Relaxed surfaces of PrRhNiAs2 (P4/nmm)

Miller indices refer to the conventional cell with roughly a = 4.2 Å, c = 9.7 Å. A slab's termination, or an adsorbate's site, needn't be the most stable one. Unless it was free, the lattice is the bulk crystal's, which may come from another functional.

A (112) slab with O added as an adsorbate (24 As, 12 Ni, 1 O, 12 Pr and 12 Rh atoms), relaxed in RPBE with the first 36 atoms held:
61
Lattice="6.0537 0 0 0 23.1492 0 0 0 22.1124" pbc="T T F"
Ni 1.513 5.167 6.846
As 1.513 11.193 6.809
Ni 1.513 16.742 6.846
As 1.513 22.768 6.809
As 3.107 3.454 6.866
As 5.974 3.454 6.866
As 3.107 15.029 6.866
As 5.974 15.029 6.866
Pr 4.54 6.322 7.295
Pr 4.54 17.897 7.295
Pr 4.54 0.657 7.372
Pr 4.54 12.231 7.372
Rh 0.083 9.322 7.511
Rh 2.944 9.322 7.511
Rh 0.083 20.896 7.511
Rh 2.944 20.896 7.511
As 1.513 7.288 7.742
As 1.513 18.862 7.742
Ni 1.513 1.805 7.864
Ni 1.513 13.379 7.864
Ni 4.54 3.557 8.925
Ni 4.54 15.132 8.925
As 4.54 9.638 9.314
As 4.54 21.213 9.314
Pr 1.513 4.582 9.666
Pr 1.513 16.157 9.666
As 3.039 1.83 9.806
As 6.041 1.83 9.806
Rh 0.005 7.617 9.806
Rh 3.022 7.617 9.806
As 3.039 13.404 9.806
As 6.041 13.404 9.806
Rh 0.005 19.192 9.806
Rh 3.022 19.192 9.806
Pr 1.513 10.652 9.947
Pr 1.513 22.227 9.947
As 4.541 5.576 10.289
As 4.543 17.166 10.294
Ni 4.542 0.096 10.686
Ni 4.556 11.644 10.699
Ni 1.494 13.498 11.702
Ni 1.513 1.856 11.751
As 1.483 7.887 11.803
As 1.516 19.525 11.868
Rh 0.067 5.89 12.102
Rh 2.94 5.89 12.085
Rh 0.081 17.493 12.102
Rh 2.95 17.491 12.099
Pr 4.542 2.974 12.243
Pr 4.586 14.604 12.256
Pr 4.545 20.495 12.321
Pr 4.554 8.891 12.583
As 3.032 11.894 12.61
As 5.977 0.199 12.75
As 0.12 11.694 12.666
As 3.108 0.203 12.75
As 1.511 4.034 12.811
As 1.524 15.636 12.817
Ni 1.52 21.639 12.764
Ni 1.708 9.931 13.088
O 2.961 8.985 14.033

A (112) slab with O added as an adsorbate (24 As, 12 Ni, 1 O, 12 Pr and 12 Rh atoms), relaxed in RPBE with the first 36 atoms held:
61
Lattice="6.0537 0 0 0 23.1492 0 0 0 22.1124" pbc="T T F"
Ni 1.513 5.167 6.846
As 1.513 11.193 6.809
Ni 1.513 16.742 6.846
As 1.513 22.768 6.809
As 3.107 3.454 6.866
As 5.974 3.454 6.866
As 3.107 15.029 6.866
As 5.974 15.029 6.866
Pr 4.54 6.322 7.295
Pr 4.54 17.897 7.295
Pr 4.54 0.657 7.372
Pr 4.54 12.231 7.372
Rh 0.083 9.322 7.511
Rh 2.944 9.322 7.511
Rh 0.083 20.896 7.511
Rh 2.944 20.896 7.511
As 1.513 7.288 7.742
As 1.513 18.862 7.742
Ni 1.513 1.805 7.864
Ni 1.513 13.379 7.864
Ni 4.54 3.557 8.925
Ni 4.54 15.132 8.925
As 4.54 9.638 9.314
As 4.54 21.213 9.314
Pr 1.513 4.582 9.666
Pr 1.513 16.157 9.666
As 3.039 1.83 9.806
As 6.041 1.83 9.806
Rh 0.005 7.617 9.806
Rh 3.022 7.617 9.806
As 3.039 13.404 9.806
As 6.041 13.404 9.806
Rh 0.005 19.192 9.806
Rh 3.022 19.192 9.806
Pr 1.513 10.652 9.947
Pr 1.513 22.227 9.947
As 4.54 5.587 10.27
As 4.54 17.168 10.299
Ni 4.54 0.102 10.686
Ni 4.54 11.689 10.679
Ni 1.513 1.872 11.748
Ni 1.513 13.44 11.743
As 1.513 7.969 11.832
As 1.513 19.524 11.87
Rh 0.083 17.49 12.103
Rh 2.944 17.49 12.103
Pr 4.54 2.963 12.23
Rh 0.13 5.928 12.199
Rh 2.897 5.928 12.199
Pr 4.54 14.58 12.241
Pr 4.54 20.488 12.318
Pr 4.54 8.87 12.435
Ni 1.513 10.084 12.75
As 3.107 11.8 12.741
As 5.974 11.8 12.742
As 3.111 0.204 12.751
As 5.969 0.204 12.751
As 1.513 4.024 12.794
As 1.513 15.622 12.806
Ni 1.513 21.646 12.762
O 4.54 6.734 13.185

A (112) slab with O added as an adsorbate (24 As, 12 Ni, 1 O, 12 Pr and 12 Rh atoms), relaxed in RPBE with the first 36 atoms held:
61
Lattice="6.0537 0 0 0 23.1492 0 0 0 22.1124" pbc="T T F"
Ni 1.513 5.167 6.846
As 1.513 11.193 6.809
Ni 1.513 16.742 6.846
As 1.513 22.768 6.809
As 3.107 3.454 6.866
As 5.974 3.454 6.866
As 3.107 15.029 6.866
As 5.974 15.029 6.866
Pr 4.54 6.322 7.295
Pr 4.54 17.897 7.295
Pr 4.54 0.657 7.372
Pr 4.54 12.231 7.372
Rh 0.083 9.322 7.511
Rh 2.944 9.322 7.511
Rh 0.083 20.896 7.511
Rh 2.944 20.896 7.511
As 1.513 7.288 7.742
As 1.513 18.862 7.742
Ni 1.513 1.805 7.864
Ni 1.513 13.379 7.864
Ni 4.54 3.557 8.925
Ni 4.54 15.132 8.925
As 4.54 9.638 9.314
As 4.54 21.213 9.314
Pr 1.513 4.582 9.666
Pr 1.513 16.157 9.666
As 3.039 1.83 9.806
As 6.041 1.83 9.806
Rh 0.005 7.617 9.806
Rh 3.022 7.617 9.806
As 3.039 13.404 9.806
As 6.041 13.404 9.806
Rh 0.005 19.192 9.806
Rh 3.022 19.192 9.806
Pr 1.513 10.652 9.947
Pr 1.513 22.227 9.947
As 4.543 5.59 10.309
As 4.541 17.175 10.289
Ni 4.541 0.096 10.687
Ni 4.517 11.614 10.678
Ni 1.509 1.86 11.748
As 1.531 7.912 11.833
Ni 1.601 13.52 11.751
As 1.514 19.536 11.87
Rh 0.078 5.911 12.116
Rh 2.951 5.903 12.118
Rh 0.085 17.496 12.099
Rh 2.947 17.496 12.101
Pr 4.537 2.984 12.241
Pr 4.526 14.658 12.245
Pr 4.54 20.495 12.32
Pr 4.541 8.915 12.432
As 2.989 11.745 12.639
As 5.89 11.85 12.652
As 3.109 0.21 12.752
As 5.973 0.205 12.751
As 1.512 4.038 12.802
As 1.514 15.644 12.832
Ni 1.518 21.65 12.765
Ni 1.448 9.999 12.886
O 5.816 10.311 13.822

A (112) slab (24 As, 12 Ni, 12 Pr and 12 Rh atoms), relaxed in RPBE with the first 36 atoms held:
60
Lattice="6.0537 0 0 0 23.1492 0 0 0 22.1124" pbc="T T F"
Ni 1.513 5.167 6.846
As 1.513 11.193 6.809
Ni 1.513 16.742 6.846
As 1.513 22.768 6.809
As 3.107 3.454 6.866
As 5.974 3.454 6.866
As 3.107 15.029 6.866
As 5.974 15.029 6.866
Pr 4.54 6.322 7.295
Pr 4.54 17.897 7.295
Pr 4.54 0.657 7.372
Pr 4.54 12.231 7.372
Rh 0.083 9.322 7.511
Rh 2.944 9.322 7.511
Rh 0.083 20.896 7.511
Rh 2.944 20.896 7.511
As 1.513 7.288 7.742
As 1.513 18.862 7.742
Ni 1.513 1.805 7.864
Ni 1.513 13.379 7.864
Ni 4.54 3.557 8.925
Ni 4.54 15.132 8.925
As 4.54 9.638 9.314
As 4.54 21.213 9.314
Pr 1.513 4.582 9.666
Pr 1.513 16.157 9.666
As 3.039 1.83 9.806
As 6.041 1.83 9.806
Rh 0.005 7.617 9.806
Rh 3.022 7.617 9.806
As 3.039 13.404 9.806
As 6.041 13.404 9.806
Rh 0.005 19.192 9.806
Rh 3.022 19.192 9.806
Pr 1.513 10.652 9.947
Pr 1.513 22.227 9.947
As 4.541 5.593 10.298
As 4.541 17.166 10.299
Ni 4.541 0.097 10.685
Ni 4.54 11.672 10.685
Ni 1.513 1.856 11.749
Ni 1.51 13.432 11.749
As 1.515 7.945 11.87
As 1.514 19.521 11.87
Rh 0.085 5.911 12.1
Rh 2.943 5.91 12.1
Rh 0.084 17.487 12.101
Rh 2.944 17.486 12.101
Pr 4.541 2.998 12.24
Pr 4.54 14.572 12.24
Pr 4.543 8.916 12.32
Pr 4.541 20.489 12.32
As 3.11 0.204 12.749
As 5.972 0.202 12.749
As 3.112 11.783 12.749
As 5.978 11.773 12.746
As 1.513 4.04 12.805
Ni 1.526 10.064 12.762
As 1.514 15.615 12.803
Ni 1.515 21.641 12.76

A (112) slab with CO added as an adsorbate (24 As, 1 C, 12 Ni, 1 O, 12 Pr and 12 Rh atoms), relaxed in RPBE with the first 36 atoms held:
62
Lattice="6.0537 0 0 0 23.1492 0 0 0 22.1124" pbc="T T F"
Ni 1.513 5.167 6.846
As 1.513 11.193 6.809
Ni 1.513 16.742 6.846
As 1.513 22.768 6.809
As 3.107 3.454 6.866
As 5.974 3.454 6.866
As 3.107 15.029 6.866
As 5.974 15.029 6.866
Pr 4.54 6.322 7.295
Pr 4.54 17.897 7.295
Pr 4.54 0.657 7.372
Pr 4.54 12.231 7.372
Rh 0.083 9.322 7.511
Rh 2.944 9.322 7.511
Rh 0.083 20.896 7.511
Rh 2.944 20.896 7.511
As 1.513 7.288 7.742
As 1.513 18.862 7.742
Ni 1.513 1.805 7.864
Ni 1.513 13.379 7.864
Ni 4.54 3.557 8.925
Ni 4.54 15.132 8.925
As 4.54 9.638 9.314
As 4.54 21.213 9.314
Pr 1.513 4.582 9.666
Pr 1.513 16.157 9.666
As 3.039 1.83 9.806
As 6.041 1.83 9.806
Rh 0.005 7.617 9.806
Rh 3.022 7.617 9.806
As 3.039 13.404 9.806
As 6.041 13.404 9.806
Rh 0.005 19.192 9.806
Rh 3.022 19.192 9.806
Pr 1.513 10.652 9.947
Pr 1.513 22.227 9.947
As 4.54 5.594 10.23
As 4.54 17.17 10.299
Ni 4.54 0.103 10.684
Ni 4.54 11.692 10.688
Ni 1.513 13.455 11.734
Ni 1.513 1.873 11.751
As 1.513 7.982 11.876
As 1.513 19.531 11.871
Rh 0.082 17.498 12.103
Rh 2.945 17.498 12.103
Rh 3.038 5.97 12.239
Rh 6.042 5.97 12.239
Pr 4.54 14.59 12.241
Pr 4.54 2.992 12.252
Pr 4.54 20.494 12.319
Pr 4.54 9.014 12.38
As 3.114 0.214 12.749
As 5.966 0.214 12.749
Ni 1.514 10.114 12.741
As 1.513 4.062 12.77
As 3.099 11.83 12.752
As 5.981 11.83 12.752
As 1.513 15.631 12.801
Ni 1.513 21.658 12.757
C 4.54 6.464 13.489
O 4.54 7.057 14.548

A (112) slab with CO added as an adsorbate (24 As, 1 C, 12 Ni, 1 O, 12 Pr and 12 Rh atoms), relaxed in RPBE with the first 36 atoms held:
62
Lattice="6.0537 0 0 0 23.1492 0 0 0 22.1124" pbc="T T F"
Ni 1.513 5.167 6.846
As 1.513 11.193 6.809
Ni 1.513 16.742 6.846
As 1.513 22.768 6.809
As 3.107 3.454 6.866
As 5.974 3.454 6.866
As 3.107 15.029 6.866
As 5.974 15.029 6.866
Pr 4.54 6.322 7.295
Pr 4.54 17.897 7.295
Pr 4.54 0.657 7.372
Pr 4.54 12.231 7.372
Rh 0.083 9.322 7.511
Rh 2.944 9.322 7.511
Rh 0.083 20.896 7.511
Rh 2.944 20.896 7.511
As 1.513 7.288 7.742
As 1.513 18.862 7.742
Ni 1.513 1.805 7.864
Ni 1.513 13.379 7.864
Ni 4.54 3.557 8.925
Ni 4.54 15.132 8.925
As 4.54 9.638 9.314
As 4.54 21.213 9.314
Pr 1.513 4.582 9.666
Pr 1.513 16.157 9.666
As 3.039 1.83 9.806
As 6.041 1.83 9.806
Rh 0.005 7.617 9.806
Rh 3.022 7.617 9.806
As 3.039 13.404 9.806
As 6.041 13.404 9.806
Rh 0.005 19.192 9.806
Rh 3.022 19.192 9.806
Pr 1.513 10.652 9.947
Pr 1.513 22.227 9.947
As 4.553 5.584 10.267
As 4.541 17.168 10.299
Ni 4.536 0.104 10.681
Ni 4.539 11.681 10.686
Ni 1.498 1.859 11.741
Ni 1.505 13.44 11.741
As 1.529 7.958 11.854
As 1.518 19.527 11.871
Rh 2.953 5.926 12.105
Rh 0.085 17.494 12.103
Rh 2.946 17.49 12.102
Pr 4.547 3.007 12.241
Pr 4.541 14.58 12.241
Rh 5.987 6.038 12.345
Pr 4.541 8.959 12.341
Pr 4.548 20.491 12.319
As 5.977 0.194 12.741
As 1.537 4.04 12.746
Ni 1.559 10.081 12.745
As 5.989 11.778 12.74
As 3.125 0.228 12.751
As 3.117 11.821 12.757
As 1.513 15.622 12.802
Ni 1.548 21.652 12.756
C 5.419 6.354 14.098
O 5.105 6.525 15.215
